Relaxed crystal structures

MnCo4Ga3 (Pmmm), relaxed in r2SCAN:
{"group": "Pmmm", "cell": {"a": 2.946, "b": 3.997, "c": 7.98}, "sites": [["Mn", "1a", 0, 0, 0], ["Co", "1f", 0.5, 0.5, 0], ["Co", "1h", 0.5, 0.5, 0.5], ["Co", "2s", 0.5, 0, 0.255], ["Ga", "1c", 0, 0, 0.5], ["Ga", "2r", 0, 0.5, 0.2424]]}

Co3ZnGa4 (Pmmm), relaxed in r2SCAN:
{"group": "Pmmm", "cell": {"a": 3.009, "b": 4.038, "c": 8.238}, "sites": [["Zn", "1a", 0, 0, 0], ["Co", "1c", 0, 0, 0.5], ["Co", "2r", 0, 0.5, 0.2384], ["Ga", "1f", 0.5, 0.5, 0], ["Ga", "1h", 0.5, 0.5, 0.5], ["Ga", "2s", 0.5, 0, 0.2693]]}

Co3RuGa4 (Pmmm), relaxed in r2SCAN:
{"group": "Pmmm", "cell": {"a": 2.985, "b": 4.046, "c": 8.093}, "sites": [["Co", "1a", 0, 0, 0], ["Co", "2r", 0, 0.5, 0.2406], ["Ru", "1c", 0, 0, 0.5], ["Ga", "1f", 0.5, 0.5, 0], ["Ga", "1h", 0.5, 0.5, 0.5], ["Ga", "2s", 0.5, 0, 0.2437]]}

Sc4Co3Pt (Pmmm), relaxed in r2SCAN:
{"group": "Pmmm", "cell": {"a": 3.203, "b": 4.5, "c": 8.968}, "sites": [["Sc", "1a", 0, 0, 0], ["Sc", "1c", 0, 0, 0.5], ["Sc", "2r", 0, 0.5, 0.2403], ["Co", "1f", 0.5, 0.5, 0], ["Co", "2s", 0.5, 0, 0.251], ["Pt", "1h", 0.5, 0.5, 0.5]]}

Co3CuGa4 (Pmmm), relaxed in r2SCAN:
{"group": "Pmmm", "cell": {"a": 2.961, "b": 4.02, "c": 8.148}, "sites": [["Cu", "1a", 0, 0, 0], ["Co", "1c", 0, 0, 0.5], ["Co", "2r", 0, 0.5, 0.2394], ["Ga", "1f", 0.5, 0.5, 0], ["Ga", "1h", 0.5, 0.5, 0.5], ["Ga", "2s", 0.5, 0, 0.2619]]}
